Relaxed surfaces of La13Se12Bi11O24 (Amm2)

Miller indices refer to the conventional cell with roughly a = 33.5 Å, b = 5.6 Å, c = 12.5 Å. A slab's termination, or an adsorbate's site, needn't be the most stable one. Unless it was free, the lattice is the bulk crystal's, which may come from another functional.

A (100) slab (22 Bi, 26 La, 48 O and 24 Se atoms), relaxed in r2SCAN:
120
Lattice="5.6148 0 0 0 12.4556 0 0 0 49.2631" pbc="T T F"
Se 2.807 2.944 7.763
La 0 1.259 8.019
Bi 0 4.911 8.197
O 1.334 0.005 9.197
O 4.281 0.005 9.197
O 1.325 6.13 9.239
O 4.29 6.13 9.239
Bi 2.807 1.046 10.392
Se 0 3.186 10.377
La 2.807 4.939 10.619
Bi 0 7.371 10.602
La 0 11.107 10.68
Se 2.807 9.419 10.752
O 1.416 0.051 12.01
O 4.199 0.051 12.01
O 1.348 6.315 12.007
O 4.267 6.315 12.007
Se 2.807 3.222 13.344
Bi 2.807 11.367 13.327
La 0 1.396 13.444
La 2.807 7.718 13.405
Bi 0 5.18 13.47
Se 0 9.422 13.452
O 1.428 0.068 14.817
O 4.187 0.068 14.817
O 1.361 6.294 14.811
O 4.253 6.294 14.811
Bi 2.807 1.182 16.189
Se 0 3.166 16.182
La 2.807 4.904 16.207
Bi 0 7.441 16.234
Se 2.807 9.349 16.23
La 0 11.128 16.196
O 1.443 0.062 17.603
O 4.172 0.062 17.603
O 1.367 6.286 17.608
O 4.248 6.286 17.608
La 0 1.44 19.015
Se 2.807 3.191 18.989
Bi 0 5.152 18.995
La 2.807 7.671 19.026
Se 0 9.41 18.998
Bi 2.807 11.385 18.98
O 1.444 0.047 20.387
O 4.171 0.047 20.387
O 1.361 6.27 20.393
O 4.253 6.27 20.393
Bi 2.807 1.114 21.847
La 2.807 4.856 21.757
La 0 11.087 21.75
Se 0 3.109 21.872
Bi 0 7.342 21.854
Se 2.807 9.334 21.878
O 1.388 6.19 23.18
O 4.227 6.19 23.18
O 1.42 12.419 23.175
O 4.195 12.419 23.175
La 0 1.199 24.629
Se 2.807 3.167 24.631
La 0 4.911 24.634
La 2.807 7.426 24.634
Se 0 9.395 24.632
La 2.807 11.138 24.629
O 1.388 6.191 26.089
O 4.227 6.191 26.089
O 1.42 12.418 26.083
O 4.195 12.418 26.083
Bi 2.807 1.115 27.41
Se 0 3.106 27.385
Bi 0 7.342 27.416
Se 2.807 9.336 27.391
La 2.807 4.859 27.513
La 0 11.084 27.506
O 1.446 0.042 28.87
O 4.169 0.042 28.87
O 1.364 6.274 28.877
O 4.251 6.274 28.877
La 0 1.443 30.237
La 2.807 7.668 30.248
Se 2.807 3.182 30.265
Bi 0 5.157 30.283
Se 0 9.419 30.274
Bi 2.807 11.38 30.268
O 1.441 0.058 31.655
O 4.174 0.058 31.655
O 1.365 6.29 31.661
O 4.25 6.29 31.661
Bi 2.807 1.214 33.029
Se 0 3.121 33.034
La 2.807 4.9 33.067
Bi 0 7.41 33.074
Se 2.807 9.394 33.081
La 0 11.132 33.056
O 1.379 6.296 34.446
O 4.236 6.296 34.446
O 1.446 0.066 34.452
O 4.169 0.066 34.452
Se 2.807 3.194 35.811
La 2.807 7.624 35.819
Bi 2.807 11.408 35.793
La 0 1.49 35.858
Bi 0 5.14 35.936
Se 0 9.449 35.919
O 1.46 0.087 37.256
O 4.155 0.087 37.256
O 1.392 6.279 37.253
O 4.223 6.279 37.253
Se 0 3.192 38.511
La 2.807 4.879 38.583
La 0 11.167 38.644
Bi 2.807 1.143 38.661
Bi 0 7.274 38.871
Se 2.807 9.413 38.886
O 1.482 12.358 40.024
O 4.132 12.358 40.024
O 1.473 6.233 40.066
O 4.142 6.233 40.066
Bi 2.807 11.139 41.066
La 2.807 7.486 41.245
Se 0 9.172 41.5
